Relaxed structures from a DFT study of these cases:
- the sublimation Ti2(C10H15N)2(NMe2)4(s) → Ti2(C10H15N)2(NMe2)4(g) (C10H15N has SMILES [N-2]C12CC3CC(CC(C3)C1)C2); molecular crystal, 2 formula units per primitive cell
- the sublimation 1/2 Ti2(C10H15N)2(NMe2)4(s) → TiC14H27N3(g) (C10H15N has SMILES [N-2]C12CC3CC(CC(C3)C1)C2); molecular crystal, 2 formula units per primitive cell
- solid Ti2(C10H15N)2(NMe2)4 (C10H15N has SMILES [N-2]C12CC3CC(CC(C3)C1)C2); molecular crystal, 2 formula units per primitive cell
- gaseous Ti2(C10H15N)2(NMe2)4 (C10H15N has SMILES [N-2]C12CC3CC(CC(C3)C1)C2); 2 formula units per primitive cell
- gaseous TiC14H27N3, the monomer of Ti2(C10H15N)2(NMe2)4 (C10H15N has SMILES [N-2]C12CC3CC(CC(C3)C1)C2); 2 formula units per primitive cell

They can include metastable forms, forms that only their symmetry keeps from distorting, and reference structures, such as a clean host or a free molecule. Many lattices were held, and may come from another functional.

The crystal (TiC14H27N3), relaxed in rev-vdW-DF2 with the lattice free:
{"group": "P2_1/c", "cell": {"a": 8.68, "b": 18.299, "c": 10.061, "beta": 109.59}, "sites": [["C", "4e", 0.0031, 0.0878, 0.8953], ["C", "4e", 0.0628, 0.1511, 0.8248], ["C", "4e", 0.0848, 0.6962, 0.7655], ["C", "4e", 0.0877, 0.619, 0.5098], ["C", "4e", 0.1135, 0.539, 0.7183], ["C", "4e", 0.1758, 0.7275, 0.6707], ["C", "4e", 0.2014, 0.6468, 0.8787], ["C", "4e", 0.205, 0.1451, 0.4556], ["C", "4e", 0.2354, 0.6643, 0.5994], ["C", "4e", 0.2634, 0.5829, 0.8098], ["C", "4e", 0.271, 0.542, 0.2384], ["C", "4e", 0.3522, 0.6151, 0.713], ["C", "4e", 0.375, 0.2129, 0.3518], ["C", "4e", 0.4739, 0.0965, 0.119], ["H", "4e", 0.0037, 0.6533, 0.4257], ["H", "4e", 0.0423, 0.7414, 0.8175], ["H", "4e", 0.051, 0.5154, 0.7879], ["H", "4e", 0.0899, 0.1599, 0.37], ["H", "4e", 0.0944, 0.7361, 0.0897], ["H", "4e", 0.109, 0.0551, 0.9593], ["H", "4e", 0.1295, 0.574, 0.457], ["H", "4e", 0.132, 0.1298, 0.7585], ["H", "4e", 0.139, 0.6243, 0.9492], ["H", "4e", 0.1472, 0.1861, 0.9065], ["H", "4e", 0.1565, 0.0075, 0.1694], ["H", "4e", 0.1867, 0.0914, 0.4975], ["H", "4e", 0.1982, 0.5893, 0.2535], ["H", "4e", 0.2054, 0.5176, 0.1347], ["H", "4e", 0.2237, 0.1862, 0.5412], ["H", "4e", 0.2685, 0.2325, 0.2623], ["H", "4e", 0.274, 0.5011, 0.3209], ["H", "4e", 0.2809, 0.739, 0.2345], ["H", "4e", 0.3005, 0.6867, 0.5309], ["H", "4e", 0.3078, 0.6789, 0.9449], ["H", "4e", 0.3508, 0.1132, 0.1167], ["H", "4e", 0.3984, 0.5697, 0.6643], ["H", "4e", 0.4026, 0.2442, 0.9348], ["H", "4e", 0.458, 0.058, 0.0299], ["H", "4e", 0.46, 0.6464, 0.779], ["H", "4e", 0.4637, 0.6458, 0.4031], ["H", "4e", 0.4808, 0.2093, 0.3149], ["N", "4e", 0.3428, 0.1428, 0.4048], ["N", "4e", 0.3692, 0.5345, 0.9173], ["N", "4e", 0.4342, 0.5639, 0.2461], ["Ti", "4e", 0.4723, 0.0574, 0.4024]]}

A free molecule (28 C, 54 H, 6 N and 2 Ti atoms), relaxed in rev-vdW-DF2:
90
pbc="F F F"
H -0.519 -2.879 1.425
H -1.82 -4.032 1.003
H -2.075 -2.84 2.309
H -3.895 -1.446 -0.627
H -4.11 -1.968 1.069
H -3.815 -3.183 -0.209
H -2.272 -2.377 -2.615
H -1.632 -1.591 -4.088
H -3.288 -1.221 -3.526
H -1.353 1.719 -2.409
H -2.747 1.2 -3.404
H -1.082 0.883 -3.968
H 0.519 2.879 -1.425
H 1.82 4.032 -1.003
H 2.075 2.84 -2.309
H 3.895 1.446 0.627
H 4.11 1.968 -1.069
H 3.815 3.183 0.209
H 2.272 2.377 2.615
H 1.632 1.591 4.088
H 3.288 1.221 3.526
H 1.353 -1.719 2.409
H 2.747 -1.2 3.404
H 1.082 -0.883 3.968
H 4.916 -2.084 -3.762
H 4.641 -0.611 -2.803
H 3.422 -4.462 -1.247
H 4.195 -4.354 -2.845
H 2.933 -3.313 -4.804
H 1.283 -2.693 -4.568
H -4.916 2.084 3.762
H -4.641 0.611 2.803
H -3.422 4.462 1.247
H -4.195 4.354 2.845
H -2.933 3.313 4.804
H -1.283 2.693 4.568
H 3.016 -2.342 0.128
H 3.526 -0.763 -0.521
H 2.268 0.272 -2.453
H 0.887 -0.585 -3.179
H 0.179 -2.837 -2.281
H 1.051 -3.56 -0.906
H -3.016 2.342 -0.128
H -3.526 0.763 0.521
H -2.268 -0.272 2.453
H -0.887 0.585 3.179
H -0.179 2.837 2.281
H -1.051 3.56 0.906
H 5.067 -2.575 -1.307
H 2.934 -0.811 -4.624
H 1.715 -4.653 -3.069
H -5.067 2.575 1.307
H -2.934 0.811 4.624
H -1.715 4.653 3.069
N -2.11 -2.035 0.34
N -1.735 -0.349 -2.362
N 2.11 2.035 -0.34
N 1.735 0.349 2.362
N 0.824 -0.918 -0.485
N -0.824 0.918 0.485
C -1.607 -2.986 1.311
C -3.542 -2.162 0.134
C -2.253 -1.43 -3.18
C -1.728 0.919 -3.065
C 1.607 2.986 -1.311
C 3.542 2.162 -0.134
C 2.253 1.43 3.18
C 1.728 -0.919 3.065
C 4.217 -1.6 -3.056
C 3.508 -3.834 -2.152
C 2.268 -2.808 -4.08
C -4.217 1.6 3.056
C -3.508 3.834 2.152
C -2.268 2.808 4.08
C 3.123 -1.754 -0.803
C 1.885 -0.728 -2.727
C 1.18 -2.958 -1.824
C -3.123 1.754 0.803
C -1.885 0.728 2.727
C -1.18 2.958 1.824
C 4.078 -2.453 -1.784
C 2.836 -1.427 -3.712
C 2.128 -3.662 -2.809
C -4.078 2.453 1.784
C -2.836 1.427 3.712
C -2.128 3.662 2.809
C 1.726 -1.565 -1.437
C -1.726 1.565 1.437
Ti -1.088 -0.675 -0.572
Ti 1.088 0.675 0.572

A free molecule (14 C, 27 H, 3 N and 1 Ti atoms), relaxed in rev-vdW-DF2:
45
pbc="F F F"
H 0.212 0.577 -2.959
H 1.768 0.788 -3.822
H 0.412 1.896 -4.155
H 2.611 3.888 -1.978
H 1.857 3.798 -3.587
H 3.229 2.726 -3.183
H 3.587 3.561 -0.14
H 4.504 2.313 0.742
H 3.771 3.677 1.63
H 1.541 0.829 2.321
H 2.581 2.075 3.081
H 3.324 0.726 2.181
H -4.03 -2.553 1.166
H -4.093 -0.786 0.97
H -1.458 -3.146 -1.524
H -2.477 -3.943 -0.304
H -1.961 -3.65 2.177
H -0.583 -2.648 2.685
H -1.536 -0.612 -1.798
H -2.616 0.364 -0.775
H -2.106 0.654 1.687
H -0.667 -0.115 2.396
H 0.879 -1.493 0.934
H 0.518 -1.695 -0.796
H -3.61 -1.903 -1.219
H -2.737 -1.407 2.982
H -0.107 -3.762 0.493
N -0.06 0.807 -0.056
N 1.366 2.193 -2.281
N 2.389 2.201 0.968
Ti 0.993 2.113 -0.383
C 0.916 1.321 -3.351
C 2.306 3.187 -2.776
C 3.611 2.97 0.79
C 2.457 1.42 2.194
C -3.419 -1.662 0.933
C -1.89 -3.031 -0.513
C -1.383 -2.742 1.928
C -1.978 -0.538 -0.789
C -1.472 -0.249 1.652
C 0.058 -1.618 0.206
C -2.805 -1.795 -0.47
C -2.297 -1.506 1.973
C -0.767 -2.876 0.525
C -0.838 -0.356 0.243

A free molecule (14 C, 27 H, 3 N and 1 Ti atoms), relaxed in rev-vdW-DF2:
45
pbc="F F F"
H -1.294 3.292 -3.576
H 0.462 3.229 -3.872
H -0.244 4.609 -2.987
H 1.34 2.535 -0.383
H 1.326 4.163 -1.129
H 1.995 2.778 -2.031
H -2.277 -1.467 -1.519
H -2.498 -1.422 -3.296
H -3.902 -1.189 -2.221
H -2.933 0.818 -4.38
H -3.123 2.238 -3.316
H -4.362 0.963 -3.317
H 1.984 -3.591 2.223
H 1.124 -3.545 0.667
H 3.244 -0.044 2.071
H 3.234 -1.529 3.05
H 1.089 -2.274 4.213
H -0.395 -1.307 4.044
H 2.002 0.029 -0.161
H 1.126 -1.406 -0.738
H -0.992 -2.149 0.415
H -1.626 -1.227 1.799
H -0.385 0.82 2.627
H 1.114 1.339 1.82
H 3.148 -2.071 0.604
H -0.485 -3.331 2.573
H 1.633 0.162 3.977
N -0.634 0.48 -0.027
N -0.125 2.8 -1.872
N -2.562 0.456 -2.306
Ti -1.392 1.498 -1.172
C -0.312 3.51 -3.127
C 1.194 3.078 -1.324
C -2.819 -0.972 -2.333
C -3.269 1.144 -3.374
C 1.395 -2.941 1.551
C 2.625 -0.91 2.366
C 0.513 -1.643 3.511
C 1.412 -0.844 0.168
C -0.697 -1.576 1.312
C 0.531 0.453 2.129
C 2.234 -1.726 1.122
C 0.122 -2.459 2.268
C 1.353 -0.427 3.085
C 0.124 -0.342 0.865
